Relaxed structures from a DFT study of one CO molecule in amorphous SiO2

They can include metastable forms, forms that only their symmetry keeps from distorting, and reference structures, such as a clean host or a free molecule. Many lattices were held, and may come from another functional. Learned potentials proposed many of the starting structures, and made any amorphous part.

A cell of the film with one added CO (1 C, 73 O and 36 Si atoms), relaxed in r2SCAN+rVV10:
110
Lattice="11.881 -0.0598 -0.2969 -0.0683 11.3876 -0.4657 -0.3172 -0.477 11.2424" pbc="T T T"
O 8.486 9.511 -0.225
O 5.238 3.523 -0.101
Si 10.962 4.706 -0.079
Si 7.268 6.024 -0.08
Si 0.942 2.713 0.186
O 2.068 3.861 0.585
O 8.225 7.112 0.609
O 8.575 0.664 0.883
O 9.838 4.156 0.957
Si 8.831 8.538 1.013
O 11.49 10.764 1.022
O 6.76 5.114 1.147
O 0.165 5.508 1.176
Si 5.911 3.754 1.344
O 10.422 8.373 1.29
O 2.177 0.144 1.426
O 0.375 2.052 1.566
Si 1.685 5.117 1.57
O 2.559 6.483 1.57
O 1.153 8.709 1.648
O 6.729 2.415 1.766
Si 11.625 9.32 1.77
Si 0.769 0.595 2.123
Si 7.881 1.337 2.164
O 8.264 9.158 2.385
Si 9.74 3.686 2.522
O 4.868 4.13 2.523
Si 2.175 7.787 2.488
O 9.102 2.212 2.782
O 3.478 8.623 2.94
O 7.255 0.148 3.109
O 1.698 4.608 3.089
O 4.152 1.307 3.183
O 8.741 4.785 3.154
O 11.139 3.67 3.331
Si 7.255 10.016 3.297
O 5.926 9.081 3.371
O 11.671 9.659 3.383
O 0.877 0.695 3.721
O 4.731 6.531 3.696
O 1.393 7.395 3.85
C 4.43 0.43 3.851
Si 4.993 4.944 3.921
Si 4.711 8.155 3.893
Si 0.646 4.228 4.253
Si 0.379 11.037 4.423
O 6.486 4.918 4.528
Si 8.079 4.834 4.612
O 7.782 10.151 4.812
O 4.01 4.151 4.933
O 1.485 3.142 5.096
O 0.375 5.496 5.232
O 1.744 10.893 5.311
O 8.4 3.477 5.403
O 8.786 6.057 5.395
Si 1.176 6.893 5.361
O 4.523 8.368 5.503
O 11.207 0.199 5.594
Si 2.947 3.295 5.796
O 3.387 1.75 6.114
O 2.622 6.65 6.062
Si 7.86 10.954 6.199
O 8.38 1.075 6.349
O 0.319 7.936 6.255
Si 8.89 2.565 6.612
O 10.518 2.557 6.599
Si 3.759 7.597 6.721
Si 2.371 0.668 6.785
Si 11.401 1.234 6.85
Si 9.297 6.152 6.92
O 6.412 11.021 6.928
O 2.764 4.102 7.168
O 9.847 7.638 7.174
O 8.938 10.246 7.172
O 1.103 1.542 7.325
O 10.544 5.158 7.316
Si 11.423 7.998 7.377
O 2.926 8.649 7.626
O 4.8 6.812 7.689
O 8.038 5.783 7.858
O 11.414 9.511 7.924
O 3.071 -0.077 8.014
O 8.221 3.125 7.988
Si 10.196 10.568 8.143
O 10.837 0.627 8.227
O 5.854 4.475 8.343
Si 3.258 9.984 8.434
Si 7.476 4.435 8.563
Si 11.518 5.397 8.614
Si 2.52 4.133 8.748
O 0.159 7 8.755
O 4.827 10.041 8.802
Si 5.985 -0.196 8.924
Si 4.966 5.741 8.909
O 0.948 4.493 9.021
O 5.376 1.296 9.173
O 3.064 2.715 9.335
O 3.473 5.296 9.361
O 7.155 10.917 9.424
O 9.732 10.62 9.682
O 2.341 10.043 9.77
O 10.503 5.24 9.898
Si 4.26 1.973 10.144
O 7.757 4.552 10.153
O 5.777 6.252 10.242
O 11.252 2.895 10.445
O 1.192 1.02 10.541
Si 8.316 10.534 10.452
Si 2.298 -0.02 11.147
O 3.702 0.771 11.086

A cell of the film with one added CO (1 C, 73 O and 36 Si atoms), relaxed in r2SCAN+rVV10:
110
Lattice="11.881 -0.0598 -0.2969 -0.0683 11.3876 -0.4657 -0.3172 -0.477 11.2424" pbc="T T T"
O 4.052 1.264 -0.152
Si 2.651 0.471 -0.072
O 5.243 3.549 -0.114
Si 10.951 4.696 -0.081
Si 7.259 6.021 -0.085
O 8.416 9.568 -0.145
Si 0.954 2.716 0.206
O 2.071 3.88 0.583
O 8.242 7.111 0.563
O 8.624 0.753 0.819
O 9.818 4.166 0.957
Si 8.816 8.534 1.024
O 11.535 10.788 1.013
O 6.753 5.128 1.158
O 0.152 5.516 1.164
Si 5.913 3.757 1.338
O 10.417 8.413 1.254
O 2.238 0.176 1.464
O 0.418 2.069 1.603
Si 1.671 5.128 1.569
O 2.552 6.487 1.578
O 6.721 2.406 1.738
O 1.154 8.716 1.652
Si 11.627 9.34 1.756
Si 0.815 0.608 2.149
Si 7.889 1.34 2.123
O 8.246 9.044 2.44
Si 9.708 3.701 2.522
O 4.872 4.111 2.529
Si 2.169 7.792 2.495
O 9.075 2.227 2.791
O 7.311 0.085 3.003
O 3.477 8.611 2.951
O 1.669 4.615 3.087
O 8.708 4.8 3.156
O 11.105 3.693 3.33
Si 7.268 10.005 3.283
O 5.893 9.144 3.405
O 11.643 9.666 3.373
O 0.891 0.689 3.748
O 4.779 6.533 3.696
Si 4.988 4.935 3.925
O 1.384 7.403 3.855
Si 4.714 8.157 3.903
Si 0.612 4.243 4.249
Si 0.366 11.026 4.434
Si 8.071 4.835 4.626
O 6.471 4.859 4.566
O 5.833 1.686 4.702
O 7.803 10.196 4.788
O 3.952 4.169 4.909
O 1.432 3.15 5.097
O 0.353 5.51 5.23
O 1.722 10.849 5.329
O 8.479 3.497 5.415
O 8.745 6.081 5.404
Si 1.165 6.898 5.363
O 4.511 8.36 5.512
O 11.202 0.199 5.609
C 5.954 2.142 5.738
Si 2.903 3.289 5.773
O 3.33 1.73 6.049
O 2.606 6.65 6.072
Si 7.898 10.963 6.194
O 0.308 7.94 6.255
O 8.46 1.078 6.373
Si 8.935 2.582 6.638
O 10.561 2.566 6.652
Si 3.748 7.593 6.731
Si 2.362 0.642 6.774
Si 11.409 1.218 6.878
Si 9.275 6.157 6.926
O 2.755 4.076 7.159
O 9.842 7.634 7.19
O 8.956 10.222 7.163
O 1.111 1.513 7.35
O 10.522 5.154 7.301
O 6.51 -0.344 7.376
Si 11.423 7.981 7.383
O 2.927 8.648 7.644
O 4.792 6.804 7.692
O 8.023 5.784 7.87
O 11.432 9.491 7.933
O 3.102 -0.081 7.993
O 8.235 3.131 7.999
Si 10.205 10.535 8.149
O 10.84 0.602 8.252
O 5.842 4.467 8.345
Si 3.277 9.991 8.435
Si 7.463 4.428 8.565
Si 11.504 5.369 8.597
Si 2.509 4.116 8.737
O 0.158 6.969 8.747
O 4.851 10.047 8.782
Si 6.003 -0.184 8.907
Si 4.952 5.73 8.91
O 0.932 4.461 9.004
O 5.393 1.306 9.165
O 3.068 2.706 9.33
O 3.454 5.288 9.348
O 7.174 10.921 9.402
O 9.735 10.544 9.686
O 2.373 10.063 9.781
O 10.489 5.208 9.88
Si 4.278 1.985 10.135
O 7.736 4.534 10.157
O 5.759 6.244 10.245
O 11.249 2.874 10.47
Si 8.316 10.548 10.453
O 1.212 1.02 10.57

A cell of the film with one added CO (1 C, 73 O and 36 Si atoms), relaxed in r2SCAN+rVV10:
110
Lattice="11.881 -0.0598 -0.2969 -0.0683 11.3876 -0.4657 -0.3172 -0.477 11.2424" pbc="T T T"
O 8.56 9.493 -0.279
O 5.271 3.527 -0.159
Si 10.986 4.691 -0.123
Si 7.287 6.008 -0.114
Si 0.969 2.7 0.16
O 5.697 9.132 0.504
C 4.867 9.907 0.498
O 2.091 3.853 0.559
O 8.242 7.102 0.566
O 8.562 0.63 0.872
O 9.862 4.145 0.916
Si 8.845 8.528 0.977
O 11.53 10.744 0.979
O 6.782 5.103 1.12
O 0.186 5.508 1.125
Si 5.924 3.746 1.298
O 10.431 8.36 1.282
O 2.222 0.162 1.42
O 0.39 2.042 1.536
Si 1.702 5.112 1.535
O 2.585 6.473 1.547
O 1.176 8.69 1.625
O 6.723 2.399 1.728
Si 11.645 9.305 1.738
Si 0.794 0.587 2.094
Si 7.874 1.328 2.143
O 8.239 9.152 2.333
Si 9.754 3.679 2.481
O 4.871 4.119 2.472
Si 2.199 7.774 2.469
O 9.099 2.213 2.742
O 3.51 8.603 2.914
O 7.25 0.155 3.109
O 1.701 4.61 3.055
O 8.771 4.79 3.118
O 11.151 3.652 3.293
O 11.68 9.644 3.349
Si 7.279 10.023 3.286
O 5.925 9.133 3.428
O 0.87 0.69 3.693
O 4.794 6.526 3.669
O 1.427 7.39 3.836
Si 5.02 4.927 3.875
Si 4.732 8.145 3.888
Si 0.652 4.222 4.218
Si 0.393 11.018 4.388
O 6.511 4.858 4.48
Si 8.105 4.823 4.575
O 7.864 10.148 4.782
O 4.018 4.149 4.876
O 1.496 3.138 5.055
O 0.37 5.491 5.193
Si 1.18 6.881 5.34
O 1.769 10.856 5.253
O 8.465 3.479 5.372
O 8.775 6.065 5.364
O 4.507 8.344 5.491
O 11.233 0.175 5.575
Si 2.971 3.266 5.73
O 3.418 1.712 5.996
O 2.614 6.619 6.061
O 0.326 7.932 6.227
Si 7.914 10.951 6.173
O 8.42 1.076 6.326
O 10.569 2.544 6.577
Si 8.941 2.564 6.584
Si 2.415 0.641 6.703
Si 3.756 7.567 6.71
Si 11.453 1.219 6.819
Si 9.301 6.15 6.886
O 6.458 11 6.891
O 2.809 4.05 7.119
O 9.859 7.632 7.147
O 8.986 10.254 7.158
O 1.159 1.521 7.263
O 10.549 5.148 7.264
Si 11.435 7.985 7.355
O 2.933 8.624 7.618
O 4.814 6.784 7.66
O 8.052 5.778 7.834
O 3.123 -0.099 7.932
O 11.436 9.488 7.929
O 8.264 3.122 7.957
Si 10.241 10.573 8.132
O 10.911 0.617 8.206
O 5.879 4.445 8.302
Si 3.276 9.981 8.387
Si 7.501 4.421 8.532
Si 11.533 5.369 8.558
Si 2.538 4.099 8.691
O 0.176 6.971 8.714
O 4.848 10.028 8.756
Si 6.015 -0.214 8.883
O 0.963 4.461 8.948
Si 4.983 5.704 8.87
O 5.408 1.282 9.127
O 3.085 2.689 9.292
O 3.485 5.265 9.312
O 7.171 10.889 9.399
O 2.357 10.061 9.719
O 9.759 10.667 9.664
O 10.521 5.211 9.844
Si 4.294 1.965 10.096
O 7.778 4.533 10.123
O 5.789 6.214 10.203
O 11.282 2.88 10.41
Si 8.342 10.528 10.424
O 1.233 1.01 10.525
Si 2.347 -0.024 11.135
O 3.745 0.775 11.054

A cell of the film with one added CO (1 C, 73 O and 36 Si atoms), relaxed in r2SCAN+rVV10:
110
Lattice="11.881 -0.0598 -0.2969 -0.0683 11.3876 -0.4657 -0.3172 -0.477 11.2424" pbc="T T T"
O 8.414 9.541 -0.188
O 4.057 1.258 -0.075
O 5.234 3.549 -0.061
Si 7.258 6.022 -0.058
Si 2.655 0.464 0.001
Si 10.95 4.679 -0.041
Si 0.958 2.712 0.246
O 2.07 3.878 0.633
O 8.231 7.114 0.599
O 8.549 0.676 0.937
O 9.824 4.123 0.992
Si 8.766 8.56 1.038
O 11.517 10.796 1.064
O 6.752 5.138 1.189
O 0.138 5.498 1.217
O 10.355 8.447 1.341
Si 5.902 3.778 1.389
O 2.226 0.174 1.533
O 0.406 2.072 1.64
Si 1.663 5.125 1.617
O 2.526 6.495 1.624
O 1.099 8.7 1.698
O 6.706 2.433 1.809
Si 11.59 9.352 1.814
Si 0.796 0.615 2.2
Si 7.843 1.343 2.215
O 8.123 9.117 2.403
Si 2.133 7.795 2.541
Si 9.724 3.669 2.563
O 4.867 4.151 2.578
O 9.066 2.209 2.846
O 3.44 8.629 2.977
O 1.675 4.617 3.136
O 7.201 0.159 3.153
O 8.74 4.787 3.188
O 11.126 3.637 3.368
O 11.633 9.681 3.428
Si 7.202 10.035 3.35
O 5.834 9.176 3.528
O 0.858 0.715 3.799
O 4.727 6.556 3.767
O 1.371 7.414 3.917
Si 4.999 4.966 3.979
Si 4.644 8.178 3.973
Si 0.619 4.23 4.295
Si 0.357 11.041 4.484
O 6.499 4.949 4.575
Si 8.094 4.865 4.652
O 7.821 10.176 4.829
O 4.015 4.163 4.984
O 1.478 3.178 5.157
O 0.29 5.507 5.242
O 8.83 6.086 5.416
Si 1.098 6.893 5.412
O 1.726 10.87 5.359
O 8.426 3.53 5.475
O 4.364 8.369 5.57
O 11.198 0.201 5.669
Si 2.954 3.287 5.833
O 3.381 1.724 6.099
O 2.512 6.615 6.163
Si 7.888 10.993 6.209
O 8.409 1.099 6.318
O 0.247 7.938 6.308
Si 8.902 2.577 6.655
O 10.528 2.564 6.678
O 6.972 8.112 6.691
Si 2.371 0.659 6.808
Si 3.651 7.571 6.798
Si 11.414 1.241 6.918
Si 9.316 6.123 6.952
O 2.802 4.06 7.23
O 8.965 10.3 7.197
O 10.573 5.146 7.34
O 9.825 7.612 7.288
O 6.51 -0.297 7.41
O 1.118 1.553 7.355
Si 11.401 7.99 7.459
O 4.7 6.759 7.735
O 2.87 8.635 7.733
C 7.065 8.267 7.814
O 8.055 5.692 7.858
O 8.193 3.06 8.043
O 11.399 9.5 8.01
O 3.049 -0.084 8.052
Si 10.201 10.585 8.206
O 10.882 0.632 8.308
O 5.836 4.456 8.375
Si 3.252 9.991 8.488
Si 7.457 4.385 8.599
Si 11.52 5.378 8.656
Si 2.51 4.097 8.8
O 0.163 6.983 8.815
O 4.837 10.061 8.786
Si 5.983 -0.154 8.935
Si 4.931 5.703 8.956
O 0.94 4.464 9.053
O 5.35 1.325 9.193
O 3.032 2.682 9.406
O 3.455 5.249 9.444
O 9.704 10.628 9.735
O 7.209 -0.396 9.924
O 10.492 5.203 9.926
O 2.386 10.056 9.859
Si 4.258 1.982 10.201
O 7.735 4.529 10.187
O 5.761 6.24 10.266
O 11.26 2.87 10.496
Si 8.278 10.56 10.491
O 1.219 1.007 10.627
